Relaxed surfaces of Mg10Sb2Te7 (R-3m)

Miller indices refer to the conventional cell with roughly a = 4.3 Å, c = 91.7 Å. A slab's termination, or an adsorbate's site, needn't be the most stable one. Unless it was free, the lattice is the bulk crystal's, which may come from another functional.

A (10-17) slab (30 Mg, 6 Sb and 21 Te atoms), relaxed in r2SCAN+rVV10 with the first 23 atoms held:
57
Lattice="4.2953 0 0 -2.1477 32.2362 0 0 0 25.0173" pbc="T T F"
Mg 2.148 12.331 10.572
Te 0 7.118 10.742
Te 2.148 21.112 10.692
Mg 0 15.899 10.862
Te 0 24.693 10.979
Mg 2.148 9.077 11.482
Mg 2.148 26.67 11.714
Mg 0 31.458 11.662
Te 0 11.034 12.223
Mg 2.148 5.826 12.391
Te 2.148 14.616 12.509
Sb 0 28.599 12.462
Sb 0 0.633 12.556
Mg 2.148 23.405 12.626
Te 0 18.198 12.795
Mg 2.148 2.561 13.304
Mg 2.148 30.01 13.355
Mg 2.148 20.155 13.535
Te 0 4.538 14.039
Mg 0 13.332 14.155
Te 2.148 8.119 14.325
Te 0 22.114 14.275
Mg 2.148 16.901 14.445
Te 0.737 6.221 6.846
Te -0.745 23.447 7.068
Mg 1.996 30.428 7.887
Mg 2.177 15.161 8.168
Mg 0.225 8.526 8.252
Mg -0.283 25.853 8.277
Mg 2.893 5.549 8.449
Sb 1.915 27.673 8.416
Te 2.325 10.204 8.722
Mg 1.388 22.996 8.721
Sb -0.138 31.832 8.822
Te 0.032 13.685 8.858
Te 2.159 17.573 9.179
Mg -0.212 28.938 9.685
Mg 0.036 1.614 9.855
Mg 0 19.334 10.227
Te 2.195 3.482 10.317
Te 2.099 25.752 14.699
Mg 0 9.897 14.791
Mg -0.038 27.621 15.163
Mg 0.203 0.296 15.333
Te 2.137 11.658 15.839
Te -0.032 15.546 16.16
Sb 2.279 29.638 16.196
Mg 2.891 6.233 16.3
Te 1.966 19.027 16.294
Sb 2.372 1.561 16.602
Mg 1.385 23.683 16.563
Mg 0.275 3.38 16.741
Mg 2.118 14.07 16.85
Mg -0.232 20.706 16.767
Mg 0.144 31.042 17.13
Te 0.729 5.787 17.953
Te -0.756 23.012 18.167

A (10-17) slab (30 Mg, 6 Sb and 21 Te atoms), relaxed in r2SCAN+rVV10 with the first 23 atoms held:
57
Lattice="4.2953 0 0 -2.1477 32.2362 0 0 0 25.3573" pbc="T T F"
Mg 2.148 14.334 10.742
Te 0 9.121 10.912
Te 2.148 23.115 10.862
Mg 0 17.902 11.032
Te 0 26.697 11.149
Mg 2.148 11.08 11.652
Mg 2.148 1.225 11.832
Mg 2.148 28.673 11.884
Te 0 13.037 12.393
Mg 2.148 7.829 12.561
Sb 0 30.602 12.632
Sb 0 2.636 12.725
Te 2.148 16.619 12.679
Mg 2.148 25.409 12.796
Te 0 20.201 12.965
Mg 2.148 4.565 13.474
Mg 2.148 32.013 13.525
Mg 2.148 22.158 13.705
Te 0 6.541 14.209
Mg 0 15.335 14.325
Te 0 24.117 14.445
Te 2.148 10.122 14.495
Mg 2.148 18.904 14.615
Te 2.148 7.723 7.313
Te 2.148 25.582 7.588
Mg 0 9.498 8.046
Mg 0 0.018 8.08
Mg 0 13.261 8.137
Mg 0 27.476 8.309
Te 2.148 11.627 8.494
Sb 2.148 29.535 8.604
Sb 2.148 1.512 8.954
Mg 0 6.788 9.185
Te 0 15.602 9.183
Mg 0 24.538 9.291
Te 2.148 19.279 9.404
Mg 0 30.776 9.83
Mg 0 3.226 9.961
Mg 0 20.952 10.248
Te 2.148 5.356 10.572
Te 2.148 27.882 14.785
Mg 0 12.285 15.109
Mg 0 30.011 15.397
Mg 0 2.462 15.527
Te 2.148 13.959 15.953
Mg 0 8.7 16.066
Te 0 17.636 16.174
Mg 0 26.449 16.172
Sb 2.148 31.726 16.403
Sb 2.148 3.702 16.753
Te 2.148 21.611 16.863
Mg 0 5.761 17.048
Mg 0 19.977 17.22
Mg 2.148 0.983 17.277
Mg 0 23.74 17.312
Te 2.148 7.656 17.769
Te 2.148 25.514 18.045

A (11-20) slab (50 Mg, 10 Sb and 35 Te atoms), relaxed in r2SCAN+rVV10 with the first 19 atoms held:
95
Lattice="7.4397 0 0 2.4799 31.0457 0 0 0 22.9106" pbc="T T F"
Mg 2.48 0.925 11.455
Sb 4.96 2.043 11.455
Mg 7.44 3.7 11.455
Te 2.48 5.405 11.455
Mg 7.44 7.089 11.455
Te 4.96 8.777 11.455
Mg 7.44 10.465 11.455
Te 2.48 12.15 11.455
Mg 7.44 13.844 11.455
Te 4.96 15.523 11.455
Mg 2.48 17.202 11.455
Te 7.44 18.895 11.455
Mg 2.48 20.581 11.455
Te 4.96 22.268 11.455
Mg 2.48 23.956 11.455
Te 7.44 25.64 11.455
Mg 2.48 27.346 11.455
Sb 4.96 29.002 11.455
Mg 7.44 30.121 11.455
Sb 5.037 1.985 6.636
Sb 4.882 29.061 6.636
Mg 2.49 0.886 6.865
Te 2.035 5.436 6.893
Te 7.885 25.61 6.893
Mg 7.429 30.159 6.865
Te 2.059 12.148 6.981
Te 7.861 18.898 6.981
Te 5.131 8.776 7.059
Te 4.788 22.27 7.059
Te 4.96 15.523 7.219
Mg 7.316 3.68 7.463
Mg 2.604 27.366 7.463
Mg 7.329 13.844 7.621
Mg 2.591 17.202 7.621
Mg 7.321 7.067 7.705
Mg 7.356 10.447 7.665
Mg 2.564 20.599 7.665
Mg 2.599 23.979 7.705
Mg 3.514 3.619 8.793
Mg 6.406 27.427 8.793
Mg 6.013 1.02 9.104
Mg 3.667 10.478 9.09
Mg 6.253 20.567 9.09
Mg 3.906 30.025 9.104
Sb 1.236 1.896 9.171
Mg 3.64 13.887 9.216
Mg 6.28 17.158 9.216
Sb 8.683 29.149 9.171
Mg 3.716 7.089 9.253
Mg 6.203 23.957 9.253
Te 5.972 5.283 9.39
Te 1.316 8.767 9.435
Te 6.031 12.163 9.449
Te 1.24 15.523 9.425
Te 3.889 18.882 9.449
Te 8.604 22.279 9.435
Te 3.947 25.762 9.39
Te 5.972 5.283 13.52
Te 1.316 8.767 13.475
Te 6.031 12.163 13.462
Te 1.24 15.523 13.486
Te 3.889 18.882 13.462
Te 8.604 22.279 13.475
Te 3.947 25.762 13.52
Sb 1.236 1.896 13.74
Mg 3.716 7.089 13.658
Mg 3.64 13.887 13.695
Mg 6.28 17.158 13.695
Mg 6.203 23.957 13.658
Sb 8.683 29.149 13.74
Mg 6.013 1.02 13.806
Mg 3.667 10.478 13.82
Mg 6.253 20.567 13.82
Mg 3.906 30.025 13.806
Mg 3.514 3.619 14.117
Mg 6.406 27.427 14.117
Mg 7.321 7.067 15.206
Mg 7.356 10.447 15.246
Mg 2.564 20.599 15.246
Mg 2.599 23.979 15.206
Mg 7.329 13.844 15.29
Mg 2.591 17.202 15.29
Mg 7.316 3.68 15.448
Mg 2.604 27.366 15.448
Te 4.96 15.523 15.692
Te 5.131 8.776 15.852
Te 2.059 12.148 15.93
Te 7.861 18.898 15.93
Te 4.788 22.27 15.852
Mg 2.49 0.886 16.046
Te 2.035 5.436 16.017
Te 7.885 25.61 16.017
Mg 7.429 30.159 16.046
Sb 5.037 1.985 16.275
Sb 4.882 29.061 16.275

A (1 0 -1 28) slab (50 Mg, 10 Sb and 35 Te atoms), relaxed in r2SCAN+rVV10 with the first 27 atoms held:
95
Lattice="4.2953 0 0 0 46.5748 0 0 0 25.8224" pbc="T T F"
Mg 2.148 14.599 10.833
Mg 0 19.624 10.794
Te 2.148 17.576 11.224
Te 2.148 27.618 11.155
Te 0 8.459 12.119
Te 0 44.992 12.188
Mg 2.148 6.411 12.549
Mg 0 11.436 12.51
Mg 0 1.388 12.586
Mg 2.148 42.93 12.633
Te 0 24.446 12.842
Sb 0 34.481 12.781
Mg 2.148 36.15 12.774
Te 0 14.404 12.911
Te 0 4.362 12.981
Mg 2.148 39.232 13.048
Sb 0 40.902 13.041
Mg 0 27.42 13.237
Mg 2.148 32.453 13.189
Mg 0 17.372 13.312
Mg 2.148 22.397 13.273
Te 0 30.391 13.634
Te 0 20.349 13.703
Te 2.148 11.232 14.599
Te 2.148 1.19 14.667
Mg 0 9.184 15.029
Mg 2.148 14.209 14.99
Te 0 3.212 7.196
Te 0 39.754 7.186
Sb 0 28.431 7.258
Mg 2.148 30.027 7.534
Sb 0 35.441 7.731
Mg 2.148 37.921 7.724
Mg 2.148 1.382 7.757
Te 0 19.079 7.882
Mg 2.148 33.798 7.932
Te 0 45.529 7.908
Mg 0 6.11 7.972
Te 0 9.041 7.953
Mg 0 42.644 8.018
Mg 2.148 26.777 8.278
Mg 2.148 17.24 8.435
Te 0 14.851 8.646
Mg 0 21.855 8.6
Te 0 24.673 8.568
Mg 0 11.969 8.677
Te 2.148 5.736 9.718
Sb 2.148 31.613 9.812
Te 2.148 42.232 9.781
Mg 2.148 8.734 9.864
Mg 0 40.014 10.047
Mg 2.148 45.266 10.025
Mg 0 3.561 10.053
Mg 0 29.389 10.073
Mg 0 33.266 10.231
Te 2.148 21.678 10.434
Mg 0 36.321 10.364
Te 2.148 11.683 10.481
Te 2.148 1.607 10.598
Sb 2.148 38.045 10.608
Mg 2.148 24.655 10.726
Mg 2.148 4.153 15.097
Te 2.148 27.201 15.225
Sb 2.148 37.338 15.215
Te 2.148 17.125 15.342
Te 2.148 7.13 15.389
Mg 0 39.062 15.458
Mg 0 42.116 15.591
Mg 0 45.994 15.749
Mg 0 25.247 15.77
Mg 2.148 30.117 15.797
Mg 0 35.369 15.775
Mg 2.148 20.074 15.959
Te 2.148 33.151 16.041
Sb 2.148 43.77 16.01
Te 2.148 23.072 16.105
Mg 0 16.84 17.145
Mg 0 6.953 17.222
Te 0 13.957 17.176
Te 0 4.135 17.255
Mg 2.148 11.568 17.388
Mg 2.148 2.032 17.545
Mg 0 32.739 17.804
Te 0 9.73 17.94
Te 0 19.767 17.869
Mg 0 22.698 17.85
Te 0 29.854 17.914
Mg 2.148 41.585 17.891
Mg 2.148 27.426 18.065
Mg 2.148 37.461 18.099
Sb 0 39.942 18.092
Mg 2.148 45.356 18.289
Sb 0 0.377 18.565
Te 0 25.596 18.627
Te 0 35.629 18.636

A (10-14) slab (30 Mg, 6 Sb and 21 Te atoms), relaxed in r2SCAN+rVV10 with the first 22 atoms held:
57
Lattice="4.2953 0 0 0 31.4394 0 0 0 26.0831" pbc="T T F"
Te 2.148 25.906 10.833
Te 0 15.72 11.205
Te 2.148 5.533 11.577
Mg 0 27.786 11.789
Te 2.148 19.246 11.897
Mg 2.148 1.109 12.283
Te 0 9.059 12.269
Mg 0 24.439 12.323
Mg 2.148 14.257 12.694
Sb 2.148 29.617 12.752
Mg 0 21.106 12.856
Mg 2.148 10.921 13.227
Sb 0 2.409 13.331
Mg 0 17.769 13.389
Mg 2.148 7.587 13.76
Te 2.148 22.968 13.814
Mg 0 30.917 13.8
Te 0 12.781 14.186
Mg 2.148 4.24 14.295
Te 0 26.493 14.507
Te 2.148 16.307 14.878
Te 0 6.12 15.25
Te 4.277 25.255 7.198
Te 1.103 14.541 7.272
Te 3.138 18.715 7.987
Mg 2.155 27.038 8.132
Te 3.562 8.334 8.256
Mg 0.048 0.472 8.511
Mg 0.946 16.872 8.609
Mg 2.124 23.948 8.735
Sb 0.043 29.092 8.674
Mg 3.251 14.146 8.932
Mg 1.017 19.97 9.367
Sb 2.196 1.857 9.543
Mg 1.4 7.631 9.83
Mg 4.062 10.508 9.817
Mg 2.194 30.206 9.976
Te 4.277 22.434 10.126
Te 1.968 12.12 10.556
Mg 0.021 3.689 10.749
Mg 2.296 28.671 15.388
Mg 2.146 25.042 15.588
Mg 0.223 1.819 16.041
Te 2.455 9.643 16.017
Te 4.276 20.178 15.963
Mg 2.131 18.613 16.188
Mg 0.358 11.305 16.621
Mg 3.058 14.163 16.602
Sb 0.171 30.231 16.632
Mg 4.275 22.689 17.152
Sb 2.392 2.858 17.506
Mg 2.328 0.113 17.731
Mg 0.296 4.687 17.784
Mg 2.93 7.555 17.812
Te 2.128 24.037 18.124
Te 0.897 13.48 18.19
Te 0.772 6.848 19.359

A (1 0 -1 19) slab (40 Mg, 8 Sb and 28 Te atoms), relaxed in r2SCAN+rVV10 with the first 28 atoms held:
76
Lattice="4.2953 0 0 -2.1477 38.9726 0 0 0 25.4388" pbc="T T F"
Te 2.148 23.79 10.44
Sb 2.148 19.613 10.496
Mg 0 21.682 10.483
Mg 0 8.59 11.078
Te 0 37.097 11.238
Mg 2.148 26.631 11.397
Te 0 11.431 12.036
Mg 2.148 13.539 11.993
Sb 0 15.608 11.979
Mg 2.148 0.961 12.198
Mg 2.148 17.248 12.291
Mg 0 31.568 12.32
Te 2.148 33.661 12.289
Te 2.148 29.474 12.352
Mg 0 5.901 13.119
Te 2.148 7.995 13.086
Mg 2.148 20.221 13.148
Te 2.148 3.809 13.15
Mg 2.148 36.508 13.241
Mg 2.148 23.93 13.446
Te 0 26.039 13.403
Sb 0 21.862 13.46
Mg 2.148 10.839 14.042
Te 0 0.373 14.201
Mg 0 28.879 14.36
Sb 2.148 17.856 14.942
Te 2.148 13.679 14.999
Mg 0 15.788 14.956
Mg 2.148 15.699 7.108
Sb 0 17.394 7.236
Te 0 38.854 7.185
Te 2.148 3.946 7.266
Mg 0 1.936 7.467
Te 0 21.701 7.479
Mg 2.148 19.752 7.648
Te 2.148 35.098 8.202
Mg 2.148 32.546 8.439
Mg 2.148 6.417 8.51
Sb 2.148 13.235 8.512
Mg 0 24.252 8.672
Te 2.148 9.234 8.992
Mg 2.148 38.061 8.964
Mg 0 11.312 9.077
Te 0 27.076 9.194
Te 0 31.027 9.155
Mg 0 14.806 9.279
Mg 2.148 29.034 9.52
Mg 0 17.912 9.963
Mg 2.148 3.608 10.113
Mg 0 34.656 10.123
Te 0 5.858 10.264
Te 0 1.681 10.363
Te 0 35.789 15.075
Te 0 31.612 15.175
Mg 0 2.813 15.316
Mg 2.148 33.862 15.325
Mg 0 19.558 15.476
Mg 2.148 8.436 15.919
Te 0 10.394 16.245
Mg 0 22.663 16.16
Te 0 6.443 16.283
Mg 0 26.157 16.361
Te 2.148 28.235 16.447
Mg 0 38.381 16.474
Mg 0 13.218 16.766
Sb 2.148 24.234 16.927
Mg 2.148 31.053 16.929
Mg 2.148 4.923 16.999
Te 2.148 2.371 17.237
Mg 2.148 17.718 17.79
Te 0 15.769 17.96
Mg 0 35.534 17.972
Sb 0 20.075 18.203
Te 2.148 33.523 18.172
Mg 2.148 21.77 18.331
Te 2.148 37.588 18.254

A (11-26) slab (50 Mg, 10 Sb and 35 Te atoms), relaxed in r2SCAN+rVV10 with the first 35 atoms held:
95
Lattice="7.4397 0 0 2.4799 31.3414 0 0 0 24.7727" pbc="T T F"
Mg 2.48 15.274 10.489
Sb 3.72 31.305 10.539
Te 7.44 16.951 10.721
Mg 3.72 1.604 10.766
Te 6.2 3.294 11
Mg 2.48 18.621 10.952
Mg 3.72 4.962 11.231
Te 4.96 20.292 11.183
Mg 2.48 21.964 11.415
Te 1.24 6.634 11.462
Te 7.44 23.632 11.646
Mg 3.72 8.306 11.693
Te 6.2 9.975 11.924
Mg 2.48 25.322 11.879
Sb 4.96 26.963 12.106
Mg 3.72 11.653 12.156
Mg 7.44 28.07 12.26
Te 1.24 13.316 12.386
Mg 4.96 29.903 12.513
Mg 6.2 14.979 12.617
Sb 7.44 31.011 12.666
Te 3.72 16.657 12.849
Mg 7.44 1.31 12.893
Te 2.48 3 13.127
Mg 6.2 18.326 13.08
Te 8.68 19.998 13.311
Mg 7.44 4.668 13.358
Mg 6.2 21.67 13.542
Te 4.96 6.34 13.589
Mg 7.44 8.011 13.821
Te 3.72 23.338 13.773
Mg 6.2 25.028 14.007
Te 2.48 9.681 14.052
Sb 8.68 26.668 14.234
Mg 7.44 11.358 14.284
Te 7.797 24.776 6.912
Te 1.154 7.811 6.967
Sb 4.889 27.915 7.389
Te 5.647 10.716 7.493
Mg 7.568 28.743 7.645
Sb 5.292 0.195 7.787
Mg 1.846 22.788 7.838
Mg 3.539 8.874 7.94
Mg 2.733 26.052 7.875
Te 1.208 13.954 8.195
Mg 5.17 30.737 8.18
Te 3.975 17.163 8.304
Mg 3.478 12.194 8.445
Te 2.47 3.268 8.687
Mg 2.056 5.972 8.686
Mg 6.204 15.418 8.714
Te 8.427 20.41 8.803
Mg 7.398 1.964 8.921
Mg 7.076 8.707 9.175
Mg 6.018 18.729 9.165
Mg 6.303 26.036 9.176
Te 3.952 23.783 9.312
Te 4.826 6.838 9.41
Mg 6.336 22.203 9.637
Mg 7.346 12.031 9.903
Sb 8.727 27.398 9.904
Te 2.245 10.285 10.049
Mg 3.879 28.444 9.958
Mg 8.565 30.332 10.176
Te 4.932 13.616 10.404
Te 4.988 13.017 14.369
Mg 3.835 27.641 14.597
Te 7.674 16.347 14.724
Mg 8.52 29.53 14.815
Mg 2.574 14.601 14.87
Sb 3.673 30.576 14.868
Mg 3.583 4.429 15.136
Te 5.094 19.794 15.362
Te 5.967 2.849 15.461
Mg 3.617 0.596 15.596
Mg 3.901 7.903 15.607
Mg 2.844 17.925 15.598
Mg 2.521 24.668 15.852
Te 1.493 6.222 15.969
Mg 3.715 11.214 16.059
Mg 7.863 20.661 16.087
Te 7.45 23.364 16.086
Mg 6.442 14.438 16.328
Te 5.945 9.469 16.469
Te 1.272 12.678 16.578
Mg 7.23 27.236 16.593
Mg 6.381 17.758 16.833
Mg 7.186 0.58 16.897
Mg 0.634 3.844 16.935
Sb 4.628 26.437 16.986
Mg 4.831 29.23 17.128
Te 4.273 15.916 17.28
Sb 7.51 30.059 17.384
Te 8.765 18.822 17.806
Te 2.123 1.856 17.86

A (11-23) slab (50 Mg, 10 Sb and 35 Te atoms), relaxed in r2SCAN+rVV10 with the first 35 atoms held:
95
Lattice="7.4397 0 0 -1.2399 31.1199 0 0 0 24.9168" pbc="T T F"
Mg 0 3.098 10.513
Te 2.48 4.8 10.631
Mg 0 6.48 10.747
Te 4.96 8.163 10.864
Mg 0 9.847 10.98
Te 2.48 11.528 11.096
Mg 0 13.218 11.213
Te 4.96 14.893 11.329
Mg 2.48 16.568 11.445
Te 0 18.257 11.562
Mg 2.48 19.939 11.678
Te 4.96 21.623 11.795
Mg 2.48 23.306 11.911
Te 0 24.986 12.027
Mg 2.48 26.688 12.145
Sb 4.96 28.34 12.259
Mg 0 29.456 12.337
Mg 6.2 0.182 12.464
Sb 1.24 1.298 12.541
Mg 3.72 2.95 12.656
Te 6.2 4.651 12.773
Mg 3.72 6.331 12.89
Te 1.24 8.015 13.006
Mg 3.72 9.699 13.123
Te 6.2 11.38 13.239
Mg 3.72 13.069 13.356
Te 1.24 14.745 13.472
Mg 6.2 16.42 13.588
Te 3.72 18.109 13.704
Mg 6.2 19.791 13.821
Te 1.24 21.474 13.937
Mg 6.2 23.158 14.054
Te 3.72 24.838 14.17
Mg 6.2 26.54 14.288
Sb 1.24 28.192 14.402
Te 0.079 18.894 7.144
Te 4.692 21.995 7.338
Te 0.396 25.273 7.527
Sb 4.908 28.798 7.457
Sb 1.453 1.569 7.716
Mg 0.077 29.854 7.716
Mg 6.337 0.572 7.943
Mg 2.532 20.296 7.873
Mg 1.857 17.129 7.972
Te 5.882 4.959 8.224
Mg 2.566 23.626 8.207
Mg 2.632 27.012 8.188
Mg 3.716 3.211 8.635
Te 1.451 8.312 8.558
Te 5.957 11.59 8.665
Mg 3.708 6.605 8.911
Mg 3.688 9.923 9.148
Te 1.283 14.797 9.102
Te 3.915 18.243 9.369
Mg 6.069 20.31 9.366
Mg 3.913 13.205 9.46
Mg 6.321 27.134 9.478
Mg 6.427 16.69 9.568
Mg 6.342 23.678 9.653
Te 1.172 21.767 9.829
Te 3.952 25.254 9.991
Sb 1.261 28.645 9.989
Mg 3.9 29.58 9.971
Mg 2.359 0.453 10.132
Sb 5.03 1.34 10.278
Mg 3.845 29.195 14.678
Mg 2.304 0.057 14.809
Sb 4.964 0.993 14.827
Te 2.194 4.296 14.862
Mg 0.139 6.279 14.997
Te 5.056 7.756 15.018
Te 2.293 11.214 15.14
Te 4.889 14.739 15.445
Mg -0.113 9.639 15.523
Mg 2.49 19.632 15.627
Mg 7.164 2.643 15.768
Mg 1.957 15.989 15.876
Te 0.105 18.12 15.942
Mg 2.485 23.016 15.904
Mg -0.324 13.043 16.064
Te 4.702 21.338 16.241
Mg 2.492 26.391 16.171
Te 0.298 24.675 16.553
Mg 3.489 2.532 16.723
Mg 3.582 5.965 16.657
Mg -0.121 28.971 16.74
Mg 3.592 9.401 16.789
Sb 4.771 27.993 17.035
Mg 3.649 12.826 17.066
Mg 4.89 30.829 17.095
Te 1.398 7.671 17.348
Sb 1.301 0.691 17.382
Te 5.554 4.2 17.6
Te 5.774 10.978 17.684
Te 1.418 14.203 17.907

A (1 0 -1 19) slab (80 Mg, 16 Sb and 56 Te atoms), relaxed in r2SCAN+rVV10 with the first 56 atoms held:
152
Lattice="8.5906 0 0 -2.1477 38.9726 0 0 0 25.4388" pbc="T T F"
Te 2.148 23.79 10.44
Te 6.443 23.79 10.44
Sb 2.148 19.613 10.496
Sb 6.443 19.613 10.496
Mg 0 21.682 10.483
Mg 4.295 21.682 10.483
Mg 0 8.59 11.078
Mg 4.295 8.59 11.078
Te 0 37.097 11.238
Te 4.295 37.097 11.238
Mg 2.148 26.631 11.397
Mg 6.443 26.631 11.397
Te 0 11.431 12.036
Te 4.295 11.431 12.036
Mg 2.148 13.539 11.993
Mg 6.443 13.539 11.993
Sb 0 15.608 11.979
Sb 4.295 15.608 11.979
Mg 2.148 0.961 12.198
Mg 6.443 0.961 12.198
Mg 2.148 17.248 12.291
Mg 6.443 17.248 12.291
Mg 0 31.568 12.32
Mg 4.295 31.568 12.32
Te 2.148 33.661 12.289
Te 6.443 33.661 12.289
Te 2.148 29.474 12.352
Te 6.443 29.474 12.352
Mg 0 5.901 13.119
Mg 4.295 5.901 13.119
Te 2.148 7.995 13.086
Te 6.443 7.995 13.086
Mg 2.148 20.221 13.148
Mg 6.443 20.221 13.148
Te 2.148 3.809 13.15
Te 6.443 3.809 13.15
Mg 2.148 36.508 13.241
Mg 6.443 36.508 13.241
Mg 2.148 23.93 13.446
Mg 6.443 23.93 13.446
Te 0 26.039 13.403
Te 4.295 26.039 13.403
Sb 0 21.862 13.46
Sb 4.295 21.862 13.46
Mg 2.148 10.839 14.042
Mg 6.443 10.839 14.042
Te 0 0.373 14.201
Te 4.295 0.373 14.201
Mg 0 28.879 14.36
Mg 4.295 28.879 14.36
Sb 2.148 17.856 14.942
Sb 6.443 17.856 14.942
Te 2.148 13.679 14.999
Te 6.443 13.679 14.999
Mg 0 15.788 14.956
Mg 4.295 15.788 14.956
Mg 2.156 15.705 7.088
Mg 6.435 15.705 7.087
Te 2.144 3.941 7.23
Te 6.447 3.942 7.23
Sb 0 17.371 7.249
Sb 4.295 17.398 7.238
Te 0.04 38.862 7.382
Te 4.256 38.862 7.382
Te 0 21.75 7.492
Te 4.295 21.758 7.492
Te 2.148 34.764 7.521
Mg 0 2.039 7.574
Mg 4.295 2.057 7.581
Mg 2.152 19.842 7.658
Mg 6.439 19.844 7.658
Te 6.444 35 7.662
Mg 0.1 36.21 8.417
Mg 4.197 36.21 8.417
Mg 2.153 6.486 8.452
Mg 6.437 6.486 8.452
Sb 2.15 13.245 8.516
Sb 6.441 13.245 8.515
Mg 0 24.356 8.706
Mg 4.295 24.359 8.708
Te 2.143 9.234 8.979
Te 6.447 9.234 8.979
Mg 0 11.377 9.099
Mg 4.295 11.373 9.09
Te 0.002 27.162 9.25
Te -0.014 31.221 9.22
Te 4.31 31.221 9.22
Mg 0 14.849 9.258
Mg 4.295 14.841 9.269
Te 4.293 27.163 9.25
Mg 6.444 38.227 9.326
Mg 2.147 29.27 9.525
Mg 6.443 29.262 9.529
Mg 2.148 38.366 9.453
Mg 2.148 33.025 9.6
Mg 6.443 33.071 9.582
Mg 0 17.922 9.964
Mg 4.295 17.922 9.962
Mg 2.118 3.789 10.12
Mg 6.473 3.789 10.12
Te 0 5.87 10.22
Te 4.295 5.879 10.202
Te 0 1.845 10.412
Te 4.295 1.936 10.475
Te 0.037 35.793 15.08
Te 4.259 35.793 15.08
Te -0.007 31.626 15.218
Te 4.302 31.626 15.218
Mg 2.147 33.765 15.306
Mg 6.443 33.816 15.273
Mg 4.296 2.731 15.454
Mg 0 19.558 15.475
Mg 4.295 19.558 15.476
Mg 1.864 4.511 15.892
Mg 6.728 4.511 15.892
Mg 2.203 8.251 15.914
Mg 6.389 8.251 15.914
Te 4.296 6.104 16.125
Te 0 10.331 16.169
Te 4.295 10.282 16.218
Mg 0.002 22.655 16.165
Mg 4.293 22.661 16.159
Mg -0.01 26.13 16.344
Mg 4.305 26.131 16.344
Te 0 6.432 16.488
Te 2.147 28.208 16.455
Te 6.443 28.252 16.474
Mg 0.285 38.353 16.505
Mg 4.012 38.353 16.505
Mg 0 13.147 16.748
Mg 4.295 13.156 16.747
Mg 0.001 1.273 16.868
Sb 2.148 24.223 16.945
Sb 6.442 24.22 16.944
Mg 2.147 30.97 16.923
Mg 6.443 31.058 16.956
Te 2.38 2.383 17.489
Te 6.212 2.382 17.489
Mg 2.148 17.678 17.79
Mg 6.443 17.682 17.79
Te -0.001 15.727 17.941
Te 4.296 15.726 17.945
Mg 0.092 35.419 17.943
Mg 4.203 35.417 17.943
Te 6.444 37.744 18.125
Sb 4.295 20.045 18.208
Sb 0 20.059 18.203
Te 2.147 33.424 18.209
Te 6.443 33.63 18.164
Mg 2.152 21.748 18.335
Mg 6.438 21.747 18.335
Te 2.149 37.454 18.454
